Relaxed crystal structures

Pd2CuGe (Fm-3m), relaxed in r2SCAN:
{"group": "Fm-3m", "cell": {"a": 6.056}, "sites": [["Pd", "8c", 0.25, 0.25, 0.25], ["Cu", "4a", 0, 0, 0], ["Ge", "4b", 0.5, 0.5, 0.5]]}

Pd2CuSn (Pmmn), relaxed in r2SCAN:
{"group": "Pmmn", "origin": 2, "cell": {"a": 5.767, "b": 4.572, "c": 4.656}, "sites": [["Sn", "2a", 0.25, 0.25, 0.2031], ["Cu", "2b", 0.25, 0.75, 0.791], ["Pd", "4f", -0.0002, 0.25, 0.705]]}

Pd2CuSn (I4/mmm), relaxed in r2SCAN:
{"group": "I4/mmm", "cell": {"a": 4.084, "c": 7.355}, "sites": [["Cu", "2a", 0, 0, 0], ["Sn", "2b", 0, 0, 0.5], ["Pd", "4d", 0, 0.5, 0.25]]}

NiCuAl2 (Cmmm), relaxed in r2SCAN:
{"group": "Cmmm", "cell": {"a": 11.566, "b": 5.866, "c": 2.893}, "sites": [["Ni", "4g", 0.1283, 0, 0], ["Cu", "4g", 0.3782, 0, 0], ["Al", "4j", 0, 0.2356, 0.5], ["Al", "4f", 0.25, 0.25, 0.5]]}
